Relaxed structures: Immm Na2PtO2(001) on F-43m ScPtSb(110)

2 cells of Na2PtO2(001) on 1 of ScPtSb(110), with [010] along [1-10]; the film is strained by +1.1% and −1.2% in the plane and +0.1% along its normal. The learned potential PET-MAD placed the film on the substrate, for up to three pairs of terminations. DFT then relaxed up to 6 Å on each side of the interface, with the rest of the substrate held and the rest of the film rigid, and the same atoms of each slab alone.

The interface (16 Na, 16 O, 18 Pt, 10 Sb and 10 Sc atoms), relaxed in r2SCAN+rVV10:
70
Lattice="4.482 0 0 0 6.3384 0 0 0 53.76" pbc="T T F"
Sb 2.244 6.236 7.017
Sc 2.244 3.084 7.297
Pt 0.001 1.497 7.38
Sb 0 3.183 9.449
Pt 2.238 4.739 9.446
Sc 0.001 6.318 9.43
Sb 2.241 0 11.681
Pt 0 1.585 11.681
Sc 2.241 3.169 11.681
Sc 0 0 13.922
Sb 0 3.169 13.922
Pt 2.241 4.754 13.922
Sb 2.241 0 16.163
Pt 0 1.585 16.163
Sc 2.241 3.169 16.163
Sc 0 0 18.404
Sb 0 3.169 18.404
Pt 2.241 4.754 18.404
Sb 2.241 0 20.645
Pt 0 1.585 20.645
Sc 2.241 3.169 20.645
Sb 0 3.165 22.875
Pt 2.241 4.756 22.877
Sc 0 6.316 22.888
Sb 2.242 0.055 25.139
Pt 0.001 1.542 25.055
Sc 2.242 3.15 25.105
Pt 2.242 4.781 27.198
Sb 0.001 3.152 27.277
Sc 0.001 6.307 27.655
Na 2.244 2.875 29.48
O 0.001 6.326 29.807
Na 2.242 6.036 29.936
O 0.004 3.131 29.982
Pt 0.001 1.551 31.21
Pt 0.001 4.703 31.211
O 0 3.132 32.515
O 4.48 6.302 32.539
Na 2.241 3.141 32.872
Na 2.239 6.317 32.939
Na 4.481 1.547 34.257
Na 4.481 4.727 34.255
O 2.24 1.562 34.607
O 2.24 4.722 34.606
Pt 2.238 3.142 35.913
Pt 2.238 6.311 35.913
O 2.236 1.557 37.227
O 2.236 4.726 37.227
Na 4.478 1.557 37.566
Na 4.478 4.726 37.566
Na 2.237 3.141 38.945
Na 2.237 6.31 38.945
O 4.478 3.14 39.283
O 4.478 6.309 39.283
Pt 4.479 1.557 40.596
Pt 4.479 4.726 40.596
O 4.477 3.141 41.91
O 4.477 6.31 41.91
Na 2.236 3.141 42.279
Na 2.236 6.311 42.279
Na 4.477 1.555 43.616
Na 4.477 4.724 43.616
O 2.236 1.559 44.016
O 2.236 4.728 44.016
Pt 2.24 3.144 45.333
Pt 2.24 6.314 45.333
O 2.252 1.56 46.622
O 2.252 4.729 46.622
Na 0.01 1.554 46.811
Na 0.01 4.723 46.811

The strained slab of Immm Na2PtO2(001) alone (16 Na, 16 O and 8 Pt atoms), relaxed in r2SCAN+rVV10:
40
Lattice="4.482 0 0 0 6.3384 0 0 0 30.24" pbc="T T F"
Na 2.241 3.137 6.592
Na 2.242 6.306 6.592
O 0 3.131 6.757
O 0.002 6.3 6.757
Pt 4.481 1.546 8.055
Pt 4.481 4.715 8.055
O 4.478 3.131 9.374
O 4.479 6.3 9.374
Na 2.237 3.125 9.766
Na 2.238 6.295 9.765
Na 4.48 1.544 11.098
Na 4.478 4.714 11.1
O 2.238 1.54 11.471
O 2.237 4.71 11.471
Pt 2.236 3.125 12.776
Pt 2.236 6.294 12.776
O 2.233 1.54 14.09
O 2.233 4.709 14.09
Na 4.475 1.54 14.428
Na 4.475 4.709 14.428
Na 2.235 3.124 15.807
Na 2.235 6.293 15.807
O 4.476 3.123 16.146
O 4.476 6.292 16.146
Pt 4.477 1.54 17.459
Pt 4.477 4.709 17.459
O 4.474 3.124 18.773
O 4.474 6.294 18.773
Na 2.234 3.125 19.142
Na 2.234 6.294 19.142
Na 4.474 1.538 20.479
Na 4.474 4.707 20.479
O 2.233 1.542 20.879
O 2.233 4.711 20.879
Pt 2.238 3.127 22.196
Pt 2.238 6.297 22.196
O 2.25 1.543 23.484
O 2.25 4.713 23.484
Na 0.008 1.537 23.673
Na 0.008 4.706 23.673
